Relaxed structures from a DFT study of In on Al's site near the interface of amorphous Al2O3 on amorphous InGaZnO4

They can include metastable forms and reference structures, such as a clean host or a free molecule. Learned potentials proposed many of the starting structures, and made any amorphous part.

A periodic cell (Al103Ga40In41O316Zn40, charge +1, net moment 1 μB), relaxed in HSE06:
540
Lattice="11 11 0 -11 11 0 0 0 25.6374" pbc="T T T"
O -3.424 9.466 0.222
O 7.574 9.459 0.216
O 0.261 9.906 0.228
O 0.262 20.905 0.226
Ga -2.695 3.752 0.293
Ga -2.695 14.753 0.303
In 2.588 3.949 0.483
In 2.586 14.956 0.478
O -5.305 7.197 0.632
O 5.697 7.189 0.637
Zn 6.919 11.225 0.649
Zn -4.083 11.228 0.667
Zn 3.537 11.549 0.664
Zn -7.456 11.551 0.672
In -1.594 9.076 1.044
In -1.596 20.07 1.037
Ga -5.312 5.314 1.052
O -2.012 5.324 1.064
In -0.042 6.132 1.145
In -7.422 7.521 1.061
In 3.578 7.517 1.056
O 1.392 7.709 1.115
Ga -5.314 16.306 1.066
O -2.023 16.327 1.081
In -0.05 17.134 1.146
O 1.391 18.709 1.113
O -5.162 14.225 1.175
O 5.837 14.225 1.16
O 3.834 5.395 1.286
O 3.837 16.398 1.284
O -1.916 2.683 1.602
Zn -0.007 2.888 1.607
O -7.666 9.82 1.591
O 3.335 9.813 1.579
O -7.945 13.214 1.642
O 3.052 13.216 1.626
O -1.919 13.683 1.614
Zn -0.009 13.886 1.613
O 0.393 0.958 1.717
O 0.385 11.955 1.722
Zn -9.543 9.642 1.817
Zn 1.457 9.645 1.817
O 0.917 4.472 2.19
O 0.913 15.477 2.182
O -5.188 11.294 2.336
O 5.816 11.284 2.325
O -1.351 7.534 2.513
O -2.209 10.567 2.48
O 8.797 10.571 2.459
O -1.35 18.538 2.518
Ga -5.191 13.116 2.573
Ga 5.804 13.109 2.551
O -4.617 5.578 2.84
Zn -2.561 5.805 2.906
O -4.627 16.566 2.858
Zn -2.562 16.801 2.932
O -6.711 7.711 3.067
O 4.29 7.702 3.063
Ga -0.644 11.296 3.076
Ga 10.361 11.293 3.063
Ga -8.157 13.026 3.438
Ga 2.839 13.031 3.423
Zn -2.155 2.87 3.503
O 0.396 9.725 3.478
In -6.737 9.888 3.469
In 4.261 9.882 3.458
Zn -2.151 13.862 3.516
O 0.403 20.73 3.485
O 1.053 6.717 3.712
O 1.062 17.725 3.703
O -3.844 13.066 3.831
O 7.159 13.062 3.799
Ga -0.266 7.979 3.944
O -6.404 13.675 3.886
O 4.597 13.673 3.861
Zn 4.985 15.685 3.943
Ga -0.257 18.982 3.944
Ga 1.347 4.877 3.968
Zn -6.013 15.682 3.974
Ga 1.349 15.881 3.958
In -3.634 10.918 4.133
In 7.362 10.911 4.098
O 2.903 11.361 4.12
O -1.701 4.56 4.25
Zn 2.871 7.126 4.248
O -8.095 11.36 4.151
In -4.989 7.34 4.268
In 6.005 7.332 4.276
O -1.703 15.551 4.266
Zn 2.88 18.123 4.26
O 1.65 3.013 4.385
O -4.986 9.397 4.42
O 6.01 9.391 4.42
O 1.644 14.015 4.366
O -0.884 1.458 4.465
O -0.888 12.463 4.477
O 3.205 5.192 4.571
O 3.209 16.189 4.55
O -3.113 6.933 4.996
Zn -9.401 10.181 5.029
Zn 1.598 10.196 5.008
O -3.119 17.896 4.995
O -8.041 8.833 5.127
O 2.961 8.846 5.098
O -2.269 10.096 5.51
O 8.729 10.058 5.459
Ga -5.312 13.417 5.511
Ga 5.699 13.419 5.479
O -4.854 15.222 5.544
O 6.155 15.225 5.495
Zn 0.125 2.97 5.66
O -0.389 8.133 5.738
Zn 0.118 13.98 5.666
O -0.378 19.13 5.74
O 0.848 4.918 5.893
In -2.78 5.038 5.92
O -4.453 11.889 5.95
O 6.589 11.902 5.925
O 0.854 15.926 5.877
In -2.764 16.004 5.955
O 5.046 6.846 6.119
O -5.946 6.855 6.108
In 2.787 4.059 6.377
In 9.758 11.523 6.429
In 2.784 15.045 6.355
In -1.243 11.569 6.481
In -2.363 19.223 6.535
In -2.36 8.254 6.567
O 4.135 13.332 6.566
O -6.876 13.352 6.601
Zn 0.261 6.559 6.705
O -10.186 10.752 6.729
O 0.816 10.768 6.699
Zn 0.277 17.556 6.71
In -7.128 8.309 6.923
In 3.863 8.319 6.899
O -1.26 2.579 7.018
O -1.284 13.629 7.028
Zn -8.255 11.951 7.098
Zn 2.726 11.959 7.086
O 1.494 2.569 7.225
O 1.485 13.556 7.182
O -6.854 10.404 7.293
O 4.161 10.41 7.267
Zn -5.384 5.405 7.352
O -1.632 6.323 7.357
Zn -5.385 16.397 7.374
O -1.613 17.32 7.357
O 1.734 7.73 7.564
In 6.362 10.816 7.63
O 1.727 18.706 7.618
O -3.589 4.425 7.738
In -4.639 10.834 7.677
O -3.94 8.833 7.827
O 7.067 8.822 7.793
O -3.577 15.454 7.791
Ga 0.805 9.331 7.876
Ga 0.828 20.32 7.924
O 3.984 15.505 7.985
O 3.955 4.51 8.053
O 8.44 11.417 8.099
O -2.582 11.457 8.144
In 8.051 13.543 8.44
In -2.926 13.582 8.517
Ga 4.411 13.73 8.533
O -0.884 9.094 8.613
O 6.07 12.88 8.636
Ga -6.62 13.722 8.59
O -4.94 12.93 8.697
O -0.853 20.08 8.68
In 0.165 2.995 8.765
In 0.238 14.043 8.806
Zn -2.512 5.529 8.977
O -6.802 8.332 9.019
O 4.199 8.352 9.003
Zn -2.428 16.528 9.005
O -7.682 12.174 9.104
O 3.335 12.183 9.091
Ga -7.122 10.226 9.183
Ga 3.893 10.256 9.158
O -5.053 6.113 9.252
O 5.905 6.129 9.265
O 1.977 9.804 9.305
O -9.025 9.791 9.356
Zn 2.288 7.699 9.53
O -0.04 12.112 9.527
O -0.063 1.138 9.648
O -1.624 3.782 9.579
In 6.3 8.155 9.624
O -1.564 14.806 9.637
Zn 2.272 18.582 9.577
In -4.706 8.144 9.652
O -5.313 10.396 9.781
O 5.707 10.383 9.763
In 9.358 10.881 9.917
In -1.637 10.945 9.964
O 1.666 14.91 10.013
O 1.57 3.844 10.123
Ga -1.028 7.936 10.105
Zn 1.663 11.537 10.119
Zn -9.329 11.55 10.126
O -2.655 7.043 10.232
O -2.661 18.073 10.225
Ga -0.992 18.913 10.174
Ga 4.693 5.304 10.341
O 0.519 7.019 10.287
O 4.53 14.444 10.351
O -6.588 14.464 10.42
Ga 4.74 16.297 10.361
O 0.505 17.927 10.411
Zn 6.141 12.236 10.539
Zn -4.858 12.224 10.573
O -2.913 12.506 10.596
O 8.094 12.457 10.559
O 3.201 6.454 10.732
O 3.264 17.431 10.761
Ga 2.882 14.032 11.171
O -1.275 9.389 11.281
O -1.228 20.393 11.327
Ga 2.845 3.031 11.351
In -1.77 2.827 11.621
In 1.323 5.571 11.554
In 1.19 16.314 11.615
O -8.79 12.382 11.747
O 2.172 12.434 11.697
In -1.813 13.838 11.748
O 0.13 3.738 11.808
O 3.393 9.36 11.836
O -5.1 8.499 11.943
O 5.91 8.486 11.944
O -7.618 9.34 11.884
O -5.49 5.924 12.016
O 5.421 5.937 12.006
Zn -3.381 6.243 12.005
Ga -6.746 7.516 11.981
Ga 4.242 7.537 11.975
Zn -3.441 17.279 11.965
O 5.204 12.212 12.196
O -5.756 12.223 12.253
O -0.061 14.684 12.264
Zn -6.027 10.334 12.44
Zn 5.015 10.326 12.383
O -2.886 15.525 12.4
O -2.696 4.498 12.464
O 2.855 15.268 12.5
O 2.773 4.343 12.604
O -0.855 12.081 12.807
O -0.82 1.297 12.866
Ga 1.007 1.149 13.109
Ga -1.219 8.982 13.085
Ga 0.967 12.288 13.069
Ga -1.196 19.917 13.117
O -2.694 7.769 13.201
O -2.701 18.759 13.213
Ga 2.312 9.162 13.337
O 0.341 5.872 13.37
O 0.555 8.399 13.433
Ga -8.699 9.039 13.367
Zn 4.348 15.933 13.435
O 0.544 19.232 13.439
Zn 4.378 4.929 13.452
O 3.267 7.349 13.491
O 3.314 18.307 13.525
Ga -5.052 13.033 13.709
Ga 5.876 13.017 13.666
O 7.716 13.118 13.71
O 0.605 16.592 13.66
Ga -4.309 8.431 13.761
Ga 6.691 8.439 13.773
O -3.203 13.185 13.776
O 1.608 10.802 13.94
In 0.086 4.005 13.994
O -9.471 10.652 13.964
O -5.122 14.839 14.017
O 5.868 14.832 13.971
Al 0.054 14.985 14.049
Al -3.279 3.986 14.063
O -4.763 10.176 14.081
O 6.234 10.185 14.069
Al -3.239 15.063 14.065
O 1.243 2.42 14.344
O 1.03 13.553 14.349
Al 0.621 7.05 14.595
O -1.529 9.938 14.599
O 9.515 9.971 14.579
Al 0.645 17.948 14.681
In -1.689 12.069 14.802
In 9.25 12.115 14.811
O -1.552 14.81 14.849
O -1.701 3.612 14.962
O -3.506 5.553 15.019
O -3.519 16.583 15.041
O -7.864 9.188 15.13
O 3.1 9.205 15.117
O -5.235 7.586 15.222
O 5.753 7.608 15.221
Al -7.325 7.475 15.35
Al 3.636 7.487 15.317
O 4.151 5.698 15.368
O -5.659 12.446 15.393
O 5.289 12.443 15.364
O 4.153 16.674 15.371
O 1.956 6.7 15.637
O -0.801 7.222 15.601
O -0.804 18.229 15.618
Al -9.018 10.389 15.718
Al 1.963 10.436 15.685
Al -4.807 10.916 15.686
Al 6.167 10.932 15.669
Al -5.139 5.663 15.818
Al -5.147 16.693 15.843
O 1.993 17.754 15.752
O 3.115 3.401 15.898
O 3.08 14.398 15.863
Al -1.173 8.964 16.048
Al -1.154 19.98 16.029
Al 1.458 2.493 16.131
O 0.707 4.244 16.142
Al 2.487 5.037 16.124
Al -2.367 6.472 16.079
Al 1.411 13.522 16.104
O 0.674 15.264 16.149
Al 2.463 16.037 16.116
Al -2.37 17.494 16.088
O -3.168 11.3 16.228
O 7.804 11.325 16.228
O -8.711 11.965 16.349
O 2.249 12 16.338
O -2.802 8.233 16.377
O 8.204 8.273 16.358
O 0.465 9.652 16.375
Al 4.597 13.744 16.432
O 0.473 20.638 16.405
O -0.423 1.849 16.487
O -0.46 12.869 16.454
Al -6.367 13.748 16.451
Al -1.203 3.503 16.741
Al -1.154 14.572 16.672
O -5.46 9.731 16.802
O 5.526 9.745 16.795
O -5.226 15.103 16.791
O 5.782 15.067 16.757
Al -4.481 8.198 16.935
Al 6.532 8.234 16.933
O -2.062 5.108 17.206
O -2.909 13.781 17.246
O -2.067 16.127 17.203
O -7.012 7.636 17.31
O 3.931 7.652 17.286
O 8.085 13.772 17.332
O -4.313 6.363 17.352
O -4.312 17.41 17.353
Al -3.711 4.297 17.643
Al -3.691 15.288 17.635
O -8.266 10.117 17.703
O 2.724 10.147 17.69
Al 4.187 9.296 17.847
Al -3.09 12.13 17.785
Al 7.897 12.111 17.813
O 2.525 5.227 17.881
Al -6.792 9.284 17.862
O 4.304 12.92 17.946
O 2.538 16.203 17.883
O -6.679 12.916 17.956
O 1.565 2.565 18.089
Al 0.977 9.572 18.092
O 1.54 13.57 18.085
Al 0.985 20.555 18.121
Al -8.344 12.028 18.177
Al 2.633 12.045 18.164
Al 2.741 6.878 18.373
Al 2.753 17.863 18.357
O -0.663 3.489 18.531
O -0.683 14.499 18.511
Al 1.157 4.297 18.644
O 1.373 7.936 18.568
O -0.803 9.082 18.579
Al 1.151 15.3 18.636
O 1.387 18.92 18.585
O -0.787 20.076 18.615
Al -0.089 1.763 18.657
O -4.269 8.468 18.717
O 6.742 8.492 18.716
O -4.5 11.51 18.659
O 6.48 11.504 18.667
Al -0.107 12.784 18.665
O -10.104 11.191 18.849
O 0.875 11.197 18.841
O -1.664 11.798 18.76
O 9.344 11.777 18.758
O 0.117 5.734 18.899
O 0.115 16.734 18.899
Al -3.79 17.779 19.147
Al -1.537 5.037 19.227
Al -3.791 6.763 19.154
Al -1.539 16.036 19.224
O -3.535 4.736 19.344
O -2.054 6.819 19.328
Al -0.304 7.425 19.284
O -3.533 15.731 19.335
O -2.056 17.82 19.332
Al -0.299 18.419 19.294
Al -5.865 12.485 19.493
Al 5.115 12.489 19.488
O -6.441 9.331 19.643
O 4.549 9.329 19.632
Al -1.512 10.291 19.664
Al 9.486 10.282 19.681
Al -4.612 9.946 19.802
Al 6.378 9.95 19.807
O -7.64 11.855 19.902
O 3.342 11.863 19.895
O 3.471 6.733 19.97
O 3.476 17.73 19.966
O 5.957 6.379 20.348
O 1.881 4.244 20.352
O -5.043 6.374 20.358
O 1.873 15.245 20.352
O 0.463 1.902 20.461
O -2.999 10.149 20.508
O 7.993 10.165 20.518
O 0.452 12.906 20.46
O -5.005 13.79 20.464
O 5.987 13.788 20.46
Al -10.025 11.188 20.739
Al 0.972 11.19 20.729
Al -6.141 7.751 20.753
Al 4.855 7.754 20.75
Al -4.841 15.614 20.791
Al 6.153 15.611 20.797
O -8.943 9.743 20.857
O 2.056 9.745 20.853
O -5.412 11.337 20.895
O 5.567 11.337 20.895
O -1.229 4.7 20.954
O 0.109 7.46 21.009
Al -7.245 10.434 20.964
Al 3.749 10.442 20.957
O -1.23 15.699 20.953
O 0.106 18.456 21.02
Al 2.955 5.466 21.074
O -0.559 10.368 21.095
Al 2.953 16.465 21.067
O -0.559 21.375 21.108
Al 1.308 2.996 21.479
O -4.788 8.77 21.461
O 6.207 8.773 21.456
Al 1.301 13.997 21.478
O 4.383 4.561 21.644
O 4.379 15.559 21.641
Al 0.064 5.77 21.818
Al 1.658 8.165 21.777
Al -4.392 12.653 21.821
Al 6.599 12.65 21.819
Al 0.065 16.765 21.82
Al 1.66 19.161 21.779
O -7.377 8.266 22.003
O 3.62 8.262 22.003
Al -3.403 9.612 22.139
Al 7.592 9.611 22.144
O 1.834 6.283 22.162
O 8.259 13.338 22.248
O 1.838 17.28 22.163
O -3.814 4.846 22.308
O -2.735 13.341 22.253
O -3.814 15.849 22.306
Al -2.133 4.19 22.395
Al -2.13 15.193 22.397
O -9.997 11.457 22.549
O 0.996 11.459 22.539
O -8.305 13.447 22.503
O 2.689 13.447 22.501
O 0.454 3.98 22.636
O 0.448 14.978 22.639
O -7.131 10.931 22.762
O 3.859 10.928 22.761
Al -0.395 10.235 22.877
Al -6.849 14.35 22.914
Al 4.144 14.351 22.911
Al -0.393 21.234 22.886
O -1.938 9.07 22.994
O 9.058 9.068 22.996
O -3.992 11.103 23.013
O 6.995 11.1 23.011
O -1.206 5.93 23.095
O -5.389 13.374 23.132
O 5.605 13.376 23.127
O -1.208 16.926 23.096
O 0.762 8.849 23.275
Al -8.528 11.848 23.311
Al 2.463 11.847 23.306
O 0.762 19.846 23.277
O -5.961 6.463 23.586
O 5.037 6.46 23.59
Al -6.846 7.929 23.63
Al 4.149 7.923 23.629
Al -4.42 5.764 23.705
Al -5.641 10.848 23.729
Al 5.348 10.841 23.726
Al -4.423 16.756 23.709
Al -1.712 7.456 23.76
Al -1.715 18.452 23.758
Al -2.305 12.715 23.869
Al 8.697 12.716 23.864
O -1.685 3.535 24.193
O -3.412 7.163 24.186
O -5.628 9.14 24.238
O 5.368 9.134 24.238
O -1.011 11.526 24.181
O 9.988 11.526 24.182
O -1.689 14.538 24.202
O -3.414 18.156 24.186
Al 0.1 3.927 24.323
Al 0.096 14.927 24.326
O -6.933 14.471 24.679
O 4.064 14.476 24.674
O 2.833 8.053 24.759
O 2.837 19.058 24.762
Al 1.043 8.393 25.008
O -8.857 11.53 24.968
O 2.134 11.528 24.963
Al -5.281 13.643 25.025
Al 5.713 13.64 25.016
Al 1.046 19.39 25.008
O -4.304 4.618 25.098
O -4.31 15.61 25.102
O 1.004 5.121 25.222
O -0.729 7.657 25.226
Al -4.439 8.221 25.18
Al 6.557 8.213 25.18
O -5.803 11.81 25.227
O 5.193 11.809 25.221
O -3.497 12.957 25.182
O 7.501 12.957 25.173
O 0.999 16.125 25.219
O -0.731 18.655 25.225
O 0.573 2.564 25.325
O 0.569 13.565 25.33
Al 0.433 0.738 25.487
Al 0.427 11.739 25.49
